Relaxed structures from a DFT study of a neutral P atom on Si's site in H-covered 4H-SiC(0001)

They can include metastable forms and reference structures, such as a clean host or a free molecule. Learned potentials proposed many of the starting structures, and made any amorphous part.

A slab (C60H24PSi59, net moment 1 μB), relaxed in r2SCAN+rVV10 with the first 36 atoms held:
144
Lattice="10.6518 0 0 -5.3259 9.2247 0 0 0 25" pbc="T T F"
H 3.551 0 6
H 8.877 0 6
H 0.888 1.538 6
H 6.213 1.538 6
H -1.775 3.075 6
H 3.551 3.075 6
H 0.888 4.612 6
H 6.213 4.612 6
H -1.775 6.15 6
H 3.551 6.15 6
H -4.438 7.687 6
H 0.888 7.687 6
C 3.551 0 7.08
C 8.877 0 7.08
C 0.888 1.538 7.08
C 6.213 1.538 7.08
C -1.775 3.075 7.08
C 3.551 3.075 7.08
C 0.888 4.612 7.08
C 6.213 4.612 7.08
C -1.775 6.15 7.08
C 3.551 6.15 7.08
C -4.438 7.687 7.08
C 0.888 7.687 7.08
Si 1.775 0 7.707
Si 7.101 0 7.707
Si -0.888 1.538 7.707
Si 4.438 1.538 7.707
Si 1.775 3.075 7.707
Si 7.101 3.075 7.707
Si -0.888 4.612 7.707
Si 4.438 4.612 7.707
Si -3.551 6.15 7.707
Si 1.775 6.15 7.707
Si -0.888 7.687 7.707
Si 4.438 7.687 7.707
C 7.101 0 9.597
C 4.438 1.536 9.595
C 9.763 1.537 9.595
C 1.775 3.074 9.595
C 7.1 3.074 9.596
C -0.889 4.612 9.595
C 4.438 4.612 9.595
C -3.551 6.149 9.597
C 1.775 6.149 9.595
C -0.888 7.686 9.596
C 4.438 7.688 9.595
C -3.551 9.224 9.595
Si 8.876 0 10.225
Si 0.887 1.537 10.222
Si 6.213 1.537 10.225
Si 3.551 3.074 10.221
Si 8.875 3.075 10.223
Si 0.887 4.612 10.221
Si 6.213 4.612 10.225
Si -1.775 6.149 10.225
Si 3.551 6.151 10.223
Si -4.439 7.687 10.225
Si 0.888 7.687 10.225
Si -1.775 9.223 10.223
C 8.877 0.001 12.111
C 0.888 1.538 12.107
C 6.213 1.538 12.111
C 3.552 3.076 12.106
C 8.874 3.075 12.108
C 0.888 4.614 12.106
C 6.213 4.613 12.111
C -1.775 6.15 12.111
C 3.552 6.153 12.107
C -4.437 7.689 12.111
C 0.889 7.687 12.111
C -1.774 9.223 12.108
Si 0.001 0.002 12.743
Si 5.327 0 12.744
Si 2.665 1.536 12.732
Si 7.988 1.539 12.745
Si -0.002 3.076 12.732
Si 5.327 3.077 12.743
Si -2.663 4.614 12.744
Si 2.666 4.617 12.732
Si 0.001 6.152 12.743
Si 5.327 6.152 12.744
Si -2.661 7.688 12.745
Si 2.664 7.69 12.744
C 0.005 0.009 14.642
C 5.33 0.004 14.638
C 2.669 1.54 14.626
C 7.989 1.544 14.638
C -0.001 3.081 14.626
C 5.326 3.081 14.641
C -2.662 4.618 14.638
C 2.669 4.623 14.625
C 0.005 6.153 14.641
C 5.33 6.159 14.637
C -2.657 7.691 14.638
C 2.669 7.696 14.637
Si 0.894 1.548 15.229
Si 3.547 3.081 15.228
Si 0.895 4.612 15.228
Si 3.556 0 15.259
Si 8.878 0.009 15.265
Si 6.213 1.54 15.265
Si -1.778 3.08 15.259
Si 6.214 4.62 15.265
Si -1.773 6.151 15.265
Si 3.556 6.16 15.258
Si -4.431 7.693 15.265
Si 0.895 7.691 15.265
C 0.912 1.579 17.142
C 3.501 3.078 17.143
C 8.872 3.076 17.149
C 0.915 4.571 17.143
C 3.555 6.157 17.148
C -1.772 9.221 17.149
C 8.885 0.011 17.155
C 6.199 1.543 17.155
C 6.201 4.61 17.155
C -1.763 6.14 17.155
C -4.433 7.7 17.155
C 0.892 7.675 17.155
P 1.774 3.072 17.655
Si 1.79 0 17.77
Si 7.1 0 17.768
Si 4.428 1.526 17.772
Si -0.895 1.55 17.77
Si 7.092 3.076 17.772
Si -0.893 4.597 17.772
Si 4.43 4.627 17.769
Si -3.55 6.149 17.768
Si 1.792 6.149 17.769
Si -0.882 7.68 17.772
Si 4.443 7.695 17.773
H 1.764 3.056 19.072
H 1.77 0.037 19.26
H -0.853 1.552 19.261
H 4.388 1.553 19.263
H 7.098 3.066 19.263
H -0.849 4.577 19.263
H 4.387 4.58 19.26
H 1.773 6.089 19.26
H 7.098 6.14 19.26
H -0.894 7.68 19.263
H 4.432 7.676 19.264
H 1.769 9.217 19.26

A slab (C60H24PSi59, net moment 0.9 μB), relaxed in r2SCAN+rVV10 with the first 36 atoms held:
144
Lattice="10.6518 0 0 -5.3259 9.2247 0 0 0 25" pbc="T T F"
H 3.551 0 6
H 8.877 0 6
H 0.888 1.538 6
H 6.213 1.538 6
H -1.775 3.075 6
H 3.551 3.075 6
H 0.888 4.612 6
H 6.213 4.612 6
H -1.775 6.15 6
H 3.551 6.15 6
H -4.438 7.687 6
H 0.888 7.687 6
C 3.551 0 7.08
C 8.877 0 7.08
C 0.888 1.538 7.08
C 6.213 1.538 7.08
C -1.775 3.075 7.08
C 3.551 3.075 7.08
C 0.888 4.612 7.08
C 6.213 4.612 7.08
C -1.775 6.15 7.08
C 3.551 6.15 7.08
C -4.438 7.687 7.08
C 0.888 7.687 7.08
Si 1.775 0 7.707
Si 7.101 0 7.707
Si -0.888 1.538 7.707
Si 4.438 1.538 7.707
Si 1.775 3.075 7.707
Si 7.101 3.075 7.707
Si -0.888 4.612 7.707
Si 4.438 4.612 7.707
Si -3.551 6.15 7.707
Si 1.775 6.15 7.707
Si -0.888 7.687 7.707
Si 4.438 7.687 7.707
C 4.438 1.536 9.596
C 9.763 1.537 9.594
C 1.775 3.074 9.595
C 7.101 3.074 9.596
C -0.888 4.611 9.596
C 4.438 4.611 9.597
C 1.774 6.149 9.597
C 7.1 6.149 9.596
C -0.888 7.687 9.596
C 4.438 7.686 9.596
C -3.551 9.223 9.594
C 1.775 9.223 9.596
Si 8.876 0 10.223
Si 0.887 1.536 10.212
Si 6.214 1.537 10.224
Si 3.55 3.075 10.223
Si 8.876 3.074 10.223
Si 0.888 4.612 10.223
Si 6.213 4.611 10.224
Si 3.55 6.148 10.224
Si -1.776 6.15 10.224
Si -4.438 7.687 10.223
Si 0.887 7.686 10.224
Si -1.776 9.223 10.223
C 3.549 0.002 12.112
C 8.879 0.002 12.113
C 0.888 1.539 12.097
C 6.214 1.538 12.109
C -1.773 3.075 12.112
C 3.549 3.075 12.113
C 0.888 4.611 12.113
C 6.214 4.613 12.11
C -1.775 6.151 12.109
C 3.551 6.151 12.109
C -4.438 7.69 12.113
C 0.888 7.688 12.11
Si 0.004 0.008 12.722
Si 5.327 0.004 12.74
Si 2.658 1.541 12.722
Si 7.987 1.539 12.74
Si 0.005 3.072 12.722
Si 5.327 3.076 12.74
Si -2.66 4.616 12.74
Si 2.665 4.617 12.74
Si 0 6.151 12.74
Si 5.327 6.154 12.74
Si -2.661 7.687 12.74
Si 2.666 7.691 12.74
C 5.32 0.014 14.633
C 0.035 0.061 14.644
C 2.611 1.548 14.643
C 7.99 1.547 14.634
C 0.035 3.035 14.644
C 5.321 3.081 14.633
C -2.648 4.614 14.633
C 2.671 4.627 14.634
C 0.008 6.149 14.633
C 5.334 6.171 14.633
C -2.655 7.693 14.634
C 2.677 7.705 14.633
P 0.893 1.547 15.237
Si 8.87 0.018 15.271
Si 6.21 1.546 15.267
Si 3.552 3.097 15.27
Si 8.871 3.074 15.27
Si 0.906 4.625 15.27
Si 6.219 4.621 15.265
Si -1.767 6.151 15.267
Si 3.56 6.166 15.267
Si -4.42 7.691 15.271
Si 0.893 7.696 15.265
Si -1.773 9.22 15.27
C 0.89 1.541 17.038
C 3.553 0.005 17.148
C 8.879 0.005 17.149
C -1.772 3.079 17.148
C 3.553 3.079 17.148
C 0.89 4.617 17.148
C -4.436 7.692 17.149
C 6.215 1.542 17.151
C 6.216 4.616 17.15
C -1.772 6.153 17.151
C 3.554 6.155 17.15
C 0.89 7.692 17.15
Si 1.777 0.003 17.734
Si -0.887 1.541 17.734
Si 1.778 3.079 17.731
Si 7.101 0.006 17.769
Si 4.442 1.542 17.766
Si 7.101 3.077 17.77
Si -0.886 4.618 17.766
Si 4.44 4.619 17.77
Si -3.546 6.152 17.769
Si 1.78 6.155 17.77
Si -0.886 7.688 17.77
Si 4.44 7.691 17.766
H 1.707 0.113 19.216
H -0.755 1.535 19.216
H 1.704 2.951 19.212
H 4.429 1.534 19.257
H 7.105 3.072 19.261
H -0.886 4.602 19.257
H 4.434 4.605 19.261
H 1.771 6.142 19.261
H 7.097 6.151 19.26
H -0.893 7.689 19.261
H 4.439 7.689 19.257
H 1.778 9.222 19.26

A slab (C60H24PSi59, net moment 1 μB), relaxed in r2SCAN+rVV10 with the first 36 atoms held:
144
Lattice="10.6518 0 0 -5.3259 9.2247 0 0 0 25" pbc="T T F"
H 3.551 0 6
H 8.877 0 6
H 0.888 1.538 6
H 6.213 1.538 6
H -1.775 3.075 6
H 3.551 3.075 6
H 0.888 4.612 6
H 6.213 4.612 6
H -1.775 6.15 6
H 3.551 6.15 6
H -4.438 7.687 6
H 0.888 7.687 6
C 3.551 0 7.08
C 8.877 0 7.08
C 0.888 1.538 7.08
C 6.213 1.538 7.08
C -1.775 3.075 7.08
C 3.551 3.075 7.08
C 0.888 4.612 7.08
C 6.213 4.612 7.08
C -1.775 6.15 7.08
C 3.551 6.15 7.08
C -4.438 7.687 7.08
C 0.888 7.687 7.08
Si 1.775 0 7.707
Si 7.101 0 7.707
Si -0.888 1.538 7.707
Si 4.438 1.538 7.707
Si 1.775 3.075 7.707
Si 7.101 3.075 7.707
Si -0.888 4.612 7.707
Si 4.438 4.612 7.707
Si -3.551 6.15 7.707
Si 1.775 6.15 7.707
Si -0.888 7.687 7.707
Si 4.438 7.687 7.707
C 7.103 0 9.594
C -0.881 1.536 9.603
C 4.439 1.536 9.595
C 1.774 3.075 9.595
C 7.103 3.073 9.594
C -0.889 4.614 9.594
C 4.434 4.606 9.603
C 7.099 6.147 9.594
C 1.773 6.151 9.594
C -0.892 7.692 9.602
C 4.437 7.684 9.594
C -3.552 9.222 9.594
Si 3.545 0.008 10.21
Si 0.897 1.536 10.21
Si 6.219 1.538 10.222
Si -1.773 3.077 10.223
Si 3.546 3.067 10.211
Si 0.885 4.617 10.222
Si 6.215 4.609 10.223
Si 3.548 6.149 10.223
Si -1.778 6.151 10.223
Si 0.888 7.69 10.223
Si 6.211 7.682 10.222
Si 3.553 9.222 10.223
C 3.522 0.049 12.123
C 8.888 0.005 12.105
C 0.945 1.537 12.123
C 6.22 1.539 12.105
C 3.524 3.03 12.124
C -1.762 3.073 12.105
C 0.886 4.619 12.105
C 6.208 4.607 12.105
C 3.549 6.142 12.105
C -1.777 6.162 12.105
C 0.879 7.698 12.105
C 6.211 7.683 12.104
Si 5.339 0.015 12.742
P 2.665 1.542 12.724
Si 7.999 1.541 12.737
Si 0.007 3.094 12.742
Si 5.341 3.069 12.741
Si -2.66 4.616 12.735
Si 2.65 4.622 12.742
Si 5.325 6.147 12.736
Si -0.002 6.16 12.737
Si -2.677 7.686 12.742
Si 2.664 7.692 12.735
Si 5.331 9.212 12.741
C 0.006 0.007 14.626
C 5.335 0.012 14.627
C 2.669 1.549 14.556
C 7.996 1.548 14.628
C 0.006 3.089 14.626
C 5.335 3.084 14.626
C -2.657 4.623 14.627
C 2.666 4.625 14.626
C 0.005 6.162 14.628
C 5.331 6.159 14.628
C -2.66 7.696 14.626
C 2.668 7.698 14.627
Si 0.878 1.547 15.238
Si 3.564 3.098 15.237
Si -1.762 9.222 15.239
Si 8.879 0.009 15.255
Si 6.223 1.548 15.258
Si -1.772 3.086 15.255
Si 0.891 4.626 15.258
Si 6.222 4.624 15.255
Si -1.769 6.157 15.255
Si 3.556 6.163 15.255
Si -4.435 7.693 15.258
Si 0.896 7.695 15.255
C 3.55 0.016 17.118
C 8.883 0.007 17.141
C 0.901 1.545 17.118
C 6.219 1.545 17.142
C -1.769 3.083 17.141
C 3.55 3.075 17.117
C 0.892 4.621 17.142
C 6.218 4.618 17.141
C -1.773 6.159 17.141
C 3.554 6.156 17.141
C -4.435 7.694 17.143
C 0.892 7.697 17.141
Si 1.78 0.008 17.748
Si -0.877 1.545 17.748
Si 4.441 1.545 17.747
Si 1.78 3.082 17.747
Si 4.439 4.614 17.748
Si -0.887 7.7 17.748
Si 7.107 0.008 17.761
Si 7.107 3.082 17.761
Si -0.884 4.621 17.761
Si -3.548 6.156 17.761
Si 1.779 6.159 17.761
Si 4.442 7.693 17.761
H 1.788 0.022 19.239
H -0.849 1.544 19.239
H 4.424 1.545 19.237
H 1.789 3.066 19.237
H 4.424 4.587 19.238
H -0.901 7.724 19.239
H 7.108 0.008 19.252
H 7.108 3.081 19.252
H -0.884 4.621 19.252
H -3.549 6.155 19.252
H 1.777 6.158 19.252
H 4.441 7.692 19.252

A slab (C60H23PSi59), relaxed in r2SCAN+rVV10 with the first 36 atoms held:
143
Lattice="10.6518 0 0 -5.3259 9.2247 0 0 0 25" pbc="T T F"
H 3.551 0 6
H 8.877 0 6
H 0.888 1.538 6
H 6.213 1.538 6
H -1.775 3.075 6
H 3.551 3.075 6
H 0.888 4.612 6
H 6.213 4.612 6
H -1.775 6.15 6
H 3.551 6.15 6
H -4.438 7.687 6
H 0.888 7.687 6
C 3.551 0 7.08
C 8.877 0 7.08
C 0.888 1.538 7.08
C 6.213 1.538 7.08
C -1.775 3.075 7.08
C 3.551 3.075 7.08
C 0.888 4.612 7.08
C 6.213 4.612 7.08
C -1.775 6.15 7.08
C 3.551 6.15 7.08
C -4.438 7.687 7.08
C 0.888 7.687 7.08
Si 1.775 0 7.707
Si 7.101 0 7.707
Si -0.888 1.538 7.707
Si 4.438 1.538 7.707
Si 1.775 3.075 7.707
Si 7.101 3.075 7.707
Si -0.888 4.612 7.707
Si 4.438 4.612 7.707
Si -3.551 6.15 7.707
Si 1.775 6.15 7.707
Si -0.888 7.687 7.707
Si 4.438 7.687 7.707
C 1.776 0 9.595
C 7.101 0 9.596
C -0.888 1.538 9.595
C 4.438 1.537 9.595
C 1.775 3.075 9.595
C 7.101 3.075 9.595
C -0.888 4.612 9.595
C 4.438 4.613 9.595
C -3.551 6.15 9.596
C 1.776 6.15 9.595
C -0.887 7.687 9.595
C 4.439 7.688 9.595
Si 3.551 -0.001 10.224
Si 8.876 0 10.225
Si 0.888 1.537 10.223
Si 6.213 1.537 10.225
Si -1.776 3.075 10.224
Si 3.551 3.075 10.223
Si 0.888 4.613 10.223
Si 6.213 4.613 10.225
Si -1.775 6.15 10.225
Si 3.551 6.151 10.224
Si -4.438 7.687 10.225
Si 0.888 7.687 10.225
C 8.877 0.001 12.108
C 0.888 1.537 12.105
C 6.213 1.537 12.109
C 3.551 3.075 12.105
C 8.875 3.075 12.107
C 0.888 4.612 12.105
C 6.213 4.613 12.108
C -1.775 6.149 12.108
C 3.551 6.151 12.107
C -4.438 7.688 12.108
C 0.888 7.687 12.108
C -1.775 9.224 12.107
Si 0 0.001 12.743
Si 5.326 -0.001 12.743
Si 2.663 1.537 12.737
Si 7.988 1.538 12.743
Si -0.001 3.075 12.738
Si 5.325 3.075 12.743
Si -2.664 4.612 12.743
Si 2.663 4.613 12.737
Si 0 6.149 12.743
Si 5.326 6.151 12.743
Si -2.662 7.687 12.743
Si 2.663 7.688 12.743
C 0.002 0.003 14.633
C 2.664 1.536 14.625
C 7.987 1.538 14.634
C -0.002 3.075 14.625
C 5.322 3.075 14.633
C 2.664 4.614 14.625
C 7.987 4.612 14.634
C 0.002 6.147 14.633
C 5.326 6.151 14.634
C -2.662 7.686 14.634
C 2.664 7.688 14.634
C 0 9.223 14.634
Si 3.55 0 15.26
Si 8.879 0.003 15.261
Si 0.893 1.547 15.252
Si 6.21 1.538 15.261
Si -1.775 3.075 15.26
Si 3.54 3.075 15.252
Si 0.893 4.603 15.252
Si 6.21 4.612 15.261
Si -1.773 6.147 15.261
Si 3.551 6.15 15.26
Si -4.437 7.691 15.261
Si 0.889 7.684 15.261
C 3.55 0.001 17.146
C 8.884 0.007 17.147
C 6.204 1.541 17.147
C 0.91 1.577 17.133
C -1.775 3.075 17.146
C 3.505 3.075 17.133
C 0.91 4.573 17.133
C 6.204 4.609 17.147
C -1.768 6.143 17.147
C 3.55 6.149 17.146
C -4.436 7.697 17.147
C 0.89 7.677 17.147
Si 1.778 0.016 17.768
Si 7.101 0 17.765
Si -0.876 1.547 17.768
Si 4.424 1.543 17.768
Si 7.1 3.075 17.766
Si -0.875 4.602 17.768
Si 4.423 4.607 17.768
Si -3.551 6.15 17.765
Si 1.778 6.134 17.768
Si -0.887 7.686 17.766
Si 4.439 7.689 17.766
P 1.775 3.075 17.892
H 1.772 0.029 19.258
H 7.101 0 19.255
H -0.861 1.548 19.258
H 4.416 1.555 19.258
H 7.103 3.075 19.257
H -0.861 4.601 19.258
H 4.415 4.595 19.258
H -3.551 6.15 19.255
H 1.772 6.121 19.258
H -0.888 7.689 19.257
H 4.437 7.686 19.257
